Relaxed structures from a DFT study of one Cs atom on free-standing monolayer 1H-MoSe2 with one Se vacancy in the upper face

They can include metastable forms and reference structures, such as a clean host or a free molecule. Learned potentials proposed many of the starting structures, and made any amorphous part.

A slab (CsMo27Se53, net moment 1 μB), relaxed in r2SCAN+rVV10:
81
Lattice="14.8664 8.5831 0 -14.8664 8.5831 0 0 0 17" pbc="T T F"
Se 14.857 8.579 5.327
Se 1.662 2.839 5.448
Se -1.66 2.889 5.41
Se -11.577 8.604 5.448
Se 11.562 8.588 5.445
Se -1.648 14.304 5.445
Se 1.671 14.286 5.41
Se -4.954 2.865 5.49
Se 4.954 2.861 5.502
Se -9.894 5.72 5.48
Se -6.6 5.726 5.503
Se -3.304 5.732 5.495
Se 0.006 5.739 5.48
Se 3.305 5.716 5.503
Se 6.601 5.721 5.512
Se 9.908 5.721 5.499
Se -8.264 8.588 5.503
Se -4.956 8.588 5.516
Se -1.654 8.592 5.505
Se 1.658 8.589 5.503
Se 4.959 8.581 5.516
Se 8.258 8.585 5.501
Se -6.612 11.441 5.512
Se -3.303 11.444 5.501
Se 0.004 11.444 5.49
Se 3.312 11.44 5.495
Se 6.614 11.439 5.505
Mo -1.572 0.984 7.008
Mo 0.067 15.316 7.009
Mo 1.553 0.896 7.053
Mo -3.284 3.807 7.132
Mo 0.001 3.796 7.099
Mo 3.289 3.793 7.146
Mo -11.578 6.687 7.099
Mo 11.588 6.692 7.121
Mo -9.938 9.536 7.146
Mo 9.929 9.543 7.136
Mo -1.638 12.412 7.136
Mo 1.654 12.42 7.132
Mo -6.6 3.817 7.157
Mo 6.601 3.812 7.169
Mo -8.26 6.678 7.154
Mo -4.949 6.674 7.165
Mo -1.647 6.675 7.151
Mo 1.652 6.675 7.154
Mo 4.948 6.67 7.171
Mo 8.258 6.682 7.16
Mo -6.617 9.535 7.171
Mo -3.3 9.545 7.171
Mo 0.005 9.544 7.157
Mo 3.304 9.544 7.165
Mo 6.615 9.537 7.171
Mo -4.951 12.395 7.16
Mo 4.957 12.404 7.151
Se 11.694 8.627 8.729
Se -1.548 14.398 8.728
Se -1.588 2.796 8.759
Se 1.585 2.762 8.757
Se 4.931 2.848 8.814
Se -4.93 2.86 8.799
Se -9.939 5.743 8.787
Se -6.609 5.723 8.816
Se -3.286 5.701 8.808
Se 0.004 5.689 8.787
Se 3.284 5.696 8.815
Se 6.605 5.723 8.823
Se 9.93 5.734 8.787
Se -11.683 8.576 8.757
Se -8.292 8.581 8.815
Se -4.955 8.582 8.825
Se -1.643 8.58 8.816
Se 1.651 8.583 8.817
Se 4.954 8.585 8.825
Se 8.29 8.591 8.816
Se -6.609 11.443 8.823
Se -3.282 11.469 8.816
Se 0.011 11.468 8.799
Se 3.294 11.472 8.807
Se 6.608 11.455 8.816
Se 1.627 14.395 8.76
Cs -3.216 15.306 11.673

A slab (CsMo27Se53, net moment 1 μB), relaxed in r2SCAN+rVV10:
81
Lattice="14.8664 8.5831 0 -14.8664 8.5831 0 0 0 17" pbc="T T F"
Se 0.001 17.143 5.797
Se 1.676 2.829 5.912
Se -1.65 2.877 5.876
Se -9.88 5.706 5.946
Se 0.021 5.725 5.944
Se -11.56 8.587 5.915
Se 11.576 8.577 5.899
Se -1.633 14.284 5.898
Se 1.687 14.265 5.877
Se -4.94 2.854 5.953
Se -6.586 5.716 5.967
Se -3.292 5.721 5.959
Se 3.325 5.699 5.968
Se 6.624 5.706 5.976
Se -8.249 8.579 5.969
Se -4.942 8.579 5.977
Se -1.637 8.579 5.966
Se 1.677 8.571 5.966
Se 4.978 8.563 5.977
Se 8.28 8.571 5.963
Se -9.895 11.43 5.968
Se -6.593 11.432 5.976
Se -3.285 11.434 5.963
Se 0.022 11.427 5.953
Se 3.329 11.421 5.959
Se 6.631 11.426 5.967
Se -4.941 14.291 5.952
Mo -1.567 0.97 7.472
Mo -13.3 9.469 7.513
Mo 0.072 15.287 7.472
Mo -6.585 3.805 7.621
Mo -3.274 3.797 7.598
Mo 0.013 3.783 7.564
Mo 3.307 3.777 7.613
Mo -8.246 6.667 7.619
Mo -4.936 6.665 7.628
Mo -1.633 6.663 7.614
Mo 1.67 6.658 7.618
Mo 4.971 6.654 7.634
Mo 8.287 6.665 7.622
Mo -9.922 9.525 7.614
Mo -6.599 9.527 7.635
Mo -3.284 9.534 7.629
Mo 0.022 9.527 7.62
Mo 3.324 9.524 7.628
Mo 6.635 9.522 7.63
Mo 9.95 9.531 7.599
Mo -8.246 12.383 7.634
Mo -4.932 12.393 7.622
Mo -1.619 12.4 7.599
Mo 1.671 12.398 7.598
Mo 4.973 12.387 7.615
Mo -3.262 15.26 7.572
Mo 3.302 15.252 7.567
Se -1.583 2.785 9.224
Se 1.599 2.755 9.222
Se -11.663 8.56 9.221
Se 11.7 8.593 9.198
Se -1.557 14.383 9.199
Se 1.639 14.367 9.225
Se -4.918 2.845 9.264
Se -6.594 5.712 9.281
Se -3.275 5.694 9.271
Se 0.017 5.678 9.251
Se 3.306 5.684 9.279
Se 6.633 5.711 9.287
Se -8.271 8.571 9.28
Se -4.937 8.575 9.287
Se -1.629 8.569 9.278
Se 1.669 8.566 9.28
Se 4.977 8.568 9.287
Se 8.31 8.576 9.275
Se -9.913 11.421 9.28
Se -6.584 11.439 9.287
Se 0.024 11.45 9.263
Se 3.313 11.449 9.272
Se 6.627 11.437 9.278
Se -3.266 11.458 9.275
Se -4.9 14.315 9.26
Se 4.945 14.308 9.253
Cs -0.026 17.143 11.203

A slab (CsMo27Se53, net moment 1 μB), relaxed in r2SCAN+rVV10:
81
Lattice="14.8664 8.5831 0 -14.8664 8.5831 0 0 0 17" pbc="T T F"
Cs 0.01 1.97 5.328
Se -0.021 17.128 8.192
Se 1.673 2.84 8.309
Se -1.687 2.896 8.265
Se -6.609 5.723 8.349
Se -3.318 5.738 8.34
Se 0.002 5.736 8.326
Se -11.575 8.588 8.288
Se 8.256 8.574 8.344
Se 11.547 8.576 8.269
Se -9.907 11.439 8.35
Se -3.308 11.438 8.346
Se 0.001 11.432 8.336
Se 3.311 11.425 8.341
Se 6.609 11.431 8.349
Se 9.898 11.445 8.332
Se -4.96 14.294 8.335
Se -1.65 14.283 8.28
Se 1.666 14.263 8.256
Se 4.967 14.292 8.327
Se 3.31 5.713 8.351
Se 6.606 5.713 8.36
Se -8.268 8.584 8.351
Se -4.965 8.588 8.362
Se -1.658 8.588 8.351
Se 1.658 8.58 8.351
Se 4.96 8.571 8.362
Se -6.612 11.438 8.36
Mo -1.605 0.971 9.844
Mo -0.007 3.791 9.943
Mo -13.306 9.46 9.893
Mo 0.058 15.283 9.858
Mo 3.278 15.257 9.943
Mo -3.302 3.811 9.975
Mo 3.295 3.791 9.994
Mo -8.269 6.672 10
Mo -4.959 6.675 10.01
Mo -1.654 6.67 9.994
Mo 1.652 6.665 9.999
Mo 4.953 6.662 10.017
Mo 8.269 6.67 10.004
Mo -9.945 9.528 9.991
Mo -6.622 9.534 10.018
Mo -3.306 9.541 10.013
Mo 0.003 9.534 10.003
Mo 3.306 9.531 10.012
Mo 6.616 9.528 10.012
Mo 9.931 9.534 9.974
Mo -8.265 12.389 10.016
Mo -4.952 12.398 10.006
Mo -1.642 12.406 9.979
Mo 1.653 12.405 9.978
Mo 4.953 12.392 9.997
Mo 8.26 12.394 10.001
Mo -3.277 15.266 9.951
Se 1.582 2.75 11.594
Se -1.607 2.783 11.595
Se -0.003 5.679 11.631
Se -11.689 8.561 11.604
Se 11.685 8.599 11.577
Se 9.93 11.431 11.642
Se 0.004 11.461 11.645
Se -4.913 14.323 11.642
Se 4.92 14.316 11.633
Se -1.571 14.392 11.581
Se 1.617 14.376 11.609
Se -6.616 5.717 11.663
Se -3.296 5.7 11.654
Se 3.288 5.691 11.664
Se 6.616 5.717 11.671
Se -8.298 8.576 11.662
Se -4.96 8.583 11.672
Se -1.649 8.576 11.661
Se 1.649 8.573 11.663
Se 4.96 8.576 11.671
Se 8.296 8.582 11.656
Se -9.935 11.423 11.662
Se -6.605 11.445 11.672
Se 6.607 11.444 11.661
Se -3.285 11.466 11.66
Se 3.293 11.458 11.655

A slab (CsMo27Se53, net moment 1 μB), relaxed in r2SCAN+rVV10:
81
Lattice="14.8664 8.5831 0 -14.8664 8.5831 0 0 0 17" pbc="T T F"
Cs 13.121 9.539 5.331
Se 0.002 17.134 8.189
Se 1.665 2.832 8.287
Se -1.665 2.902 8.257
Se -6.608 5.719 8.346
Se -3.312 5.731 8.338
Se 0.008 5.733 8.325
Se 3.308 5.707 8.347
Se -11.572 8.589 8.29
Se -8.267 8.578 8.348
Se -1.655 8.58 8.347
Se 1.659 8.577 8.348
Se 8.25 8.569 8.342
Se 11.535 8.562 8.282
Se -9.91 11.433 8.346
Se -3.309 11.429 8.342
Se 0.003 11.426 8.331
Se 3.31 11.424 8.339
Se 6.607 11.428 8.346
Se 9.902 11.44 8.327
Se -4.965 14.283 8.333
Se -1.653 14.278 8.271
Se 1.668 14.263 8.254
Se 4.965 14.291 8.326
Se 6.604 5.707 8.358
Se -4.964 8.58 8.359
Se 4.957 8.566 8.359
Se -6.615 11.429 8.357
Mo -1.595 0.973 9.835
Mo 0.004 3.786 9.94
Mo -13.303 9.473 9.892
Mo -3.279 15.249 9.95
Mo 0.049 15.277 9.851
Mo 3.278 15.258 9.943
Mo -3.296 3.802 9.97
Mo 3.288 3.783 9.987
Mo -8.267 6.668 9.998
Mo -4.957 6.667 10.008
Mo -1.65 6.664 9.993
Mo 1.653 6.663 9.998
Mo 4.952 6.657 10.015
Mo 8.267 6.665 10.002
Mo -9.941 9.524 9.99
Mo -6.62 9.526 10.016
Mo -3.304 9.533 10.009
Mo 0.003 9.53 10
Mo 3.305 9.529 10.01
Mo 6.613 9.524 10.009
Mo 9.924 9.531 9.972
Mo -8.266 12.383 10.013
Mo -4.954 12.389 10.002
Mo -1.642 12.4 9.972
Mo 1.653 12.403 9.974
Mo 4.952 12.39 9.994
Mo 8.262 12.389 9.995
Se -1.599 2.776 11.59
Se 1.585 2.751 11.598
Se -3.292 5.691 11.65
Se 0.001 5.676 11.631
Se -11.686 8.563 11.603
Se 11.688 8.594 11.565
Se 9.932 11.427 11.637
Se 0.003 11.458 11.64
Se -4.916 14.313 11.64
Se 4.92 14.313 11.632
Se -1.573 14.382 11.578
Se 1.612 14.376 11.603
Se -6.614 5.71 11.659
Se 3.287 5.684 11.659
Se 6.614 5.711 11.668
Se -8.295 8.571 11.661
Se -4.958 8.575 11.669
Se -1.647 8.57 11.658
Se 1.65 8.571 11.662
Se 4.958 8.572 11.669
Se 8.293 8.577 11.654
Se -9.937 11.42 11.658
Se -6.607 11.437 11.669
Se 6.608 11.441 11.657
Se -3.284 11.459 11.655
Se 3.292 11.456 11.653

A slab (CsMo27Se53, net moment 1 μB), relaxed in r2SCAN+rVV10:
81
Lattice="14.8664 8.5831 0 -14.8664 8.5831 0 0 0 17" pbc="T T F"
Cs -0.036 15.175 5.331
Se -0.018 0.014 8.189
Se 1.661 2.845 8.291
Se -4.961 2.868 8.331
Se -1.672 2.892 8.254
Se 4.954 2.863 8.347
Se -9.889 5.719 8.325
Se -6.601 5.727 8.348
Se -3.31 5.734 8.339
Se 0.001 5.733 8.326
Se 3.304 5.713 8.349
Se 9.895 5.721 8.333
Se -11.573 8.605 8.287
Se -8.261 8.59 8.347
Se -1.657 8.586 8.346
Se 1.657 8.579 8.346
Se 8.252 8.581 8.342
Se 11.547 8.592 8.271
Se -3.312 11.44 8.343
Se 0.001 11.434 8.327
Se 3.315 11.428 8.338
Se 6.612 11.438 8.347
Se -1.675 14.288 8.282
Se 1.69 14.268 8.257
Se 6.599 5.718 8.357
Se -4.961 8.588 8.359
Se 4.957 8.573 8.359
Se -6.614 11.444 8.358
Mo 0.054 15.295 9.835
Mo 1.562 0.905 9.893
Mo -1.603 0.984 9.851
Mo -0.006 3.789 9.944
Mo -11.577 6.689 9.94
Mo 11.575 6.698 9.949
Mo -6.603 3.817 10
Mo -3.29 3.809 9.974
Mo 3.286 3.791 9.991
Mo 6.599 3.812 10.013
Mo -8.261 6.679 9.998
Mo -4.953 6.676 10.01
Mo -1.652 6.673 9.994
Mo 1.649 6.668 9.998
Mo 4.948 6.666 10.016
Mo 8.261 6.677 10.002
Mo -9.938 9.535 9.987
Mo -6.617 9.539 10.015
Mo -3.303 9.544 10.009
Mo 0.002 9.539 9.995
Mo 3.303 9.536 10.008
Mo 6.612 9.534 10.009
Mo 9.927 9.54 9.972
Mo -4.953 12.406 10.002
Mo -1.642 12.408 9.973
Mo 1.653 12.407 9.97
Mo 4.954 12.401 9.993
Se -1.602 2.787 11.604
Se 1.581 2.76 11.603
Se -4.934 2.853 11.64
Se -9.942 5.742 11.631
Se -0.003 5.683 11.632
Se 9.946 5.748 11.64
Se -11.683 8.576 11.599
Se 11.678 8.609 11.578
Se 0.004 11.467 11.638
Se 3.291 11.465 11.65
Se -1.571 14.405 11.565
Se 1.613 14.389 11.59
Se 4.93 2.846 11.658
Se -6.611 5.722 11.662
Se -3.291 5.701 11.653
Se 3.283 5.693 11.661
Se 6.61 5.722 11.669
Se -8.292 8.584 11.659
Se -4.956 8.586 11.669
Se -1.646 8.581 11.657
Se 1.646 8.578 11.659
Se 4.955 8.581 11.669
Se 8.29 8.589 11.654
Se -6.605 11.451 11.668
Se -3.284 11.472 11.655
Se 6.607 11.45 11.658

A slab (CsMo27Se53, net moment 1 μB), relaxed in r2SCAN+rVV10:
81
Lattice="14.8664 8.5831 0 -14.8664 8.5831 0 0 0 17" pbc="T T F"
Cs -13.153 7.606 5.329
Se 14.826 8.583 8.192
Se 1.653 2.846 8.287
Se -4.963 2.867 8.334
Se -1.679 2.892 8.254
Se 4.956 2.865 8.348
Se -9.895 5.715 8.325
Se -6.604 5.727 8.349
Se -3.313 5.736 8.34
Se -0.003 5.737 8.325
Se 3.303 5.713 8.349
Se 9.902 5.722 8.333
Se -11.567 8.61 8.308
Se -8.26 8.591 8.349
Se -1.659 8.589 8.347
Se 1.655 8.579 8.348
Se 8.255 8.581 8.345
Se 11.547 8.594 8.278
Se -3.31 11.445 8.343
Se -0.003 11.431 8.33
Se 3.313 11.423 8.338
Se 6.612 11.435 8.349
Se -1.663 14.293 8.268
Se 1.668 14.256 8.264
Se 6.603 5.719 8.359
Se -4.961 8.591 8.36
Se 4.958 8.571 8.36
Se -6.613 11.446 8.359
Mo 0.04 15.289 9.843
Mo 1.543 0.912 9.892
Mo -1.599 0.991 9.857
Mo -0.012 3.792 9.941
Mo 11.585 6.693 9.949
Mo 3.282 15.263 9.942
Mo -6.606 3.817 10.002
Mo -3.294 3.811 9.976
Mo 3.283 3.788 9.99
Mo 6.599 3.813 10.014
Mo -8.266 6.68 9.998
Mo -4.956 6.679 10.01
Mo -1.655 6.675 9.995
Mo 1.647 6.668 9.998
Mo 4.949 6.663 10.016
Mo 8.264 6.677 10.004
Mo -9.932 9.54 9.993
Mo -6.617 9.54 10.016
Mo -3.304 9.547 10.01
Mo 0 9.538 9.999
Mo 3.304 9.532 10.009
Mo 6.613 9.531 10.012
Mo 9.926 9.54 9.978
Mo -4.952 12.407 10.003
Mo -1.642 12.415 9.972
Mo 1.652 12.399 9.974
Mo 4.952 12.397 9.993
Se -1.605 2.794 11.608
Se 1.572 2.761 11.603
Se -4.936 2.854 11.644
Se -0.006 5.684 11.631
Se 9.951 5.748 11.64
Se -11.691 8.576 11.593
Se 11.681 8.608 11.579
Se 0.001 11.466 11.64
Se 4.92 14.322 11.63
Se -1.574 14.402 11.575
Se 1.609 14.381 11.594
Se 4.928 2.849 11.661
Se -6.615 5.724 11.662
Se -3.295 5.704 11.654
Se 3.282 5.691 11.66
Se 6.612 5.722 11.671
Se -8.291 8.583 11.663
Se -4.956 8.589 11.67
Se -1.649 8.582 11.66
Se 1.646 8.576 11.661
Se 4.955 8.578 11.67
Se 8.29 8.587 11.658
Se 6.605 11.449 11.66
Se -6.604 11.453 11.669
Se -3.283 11.475 11.654
Se 3.291 11.46 11.652
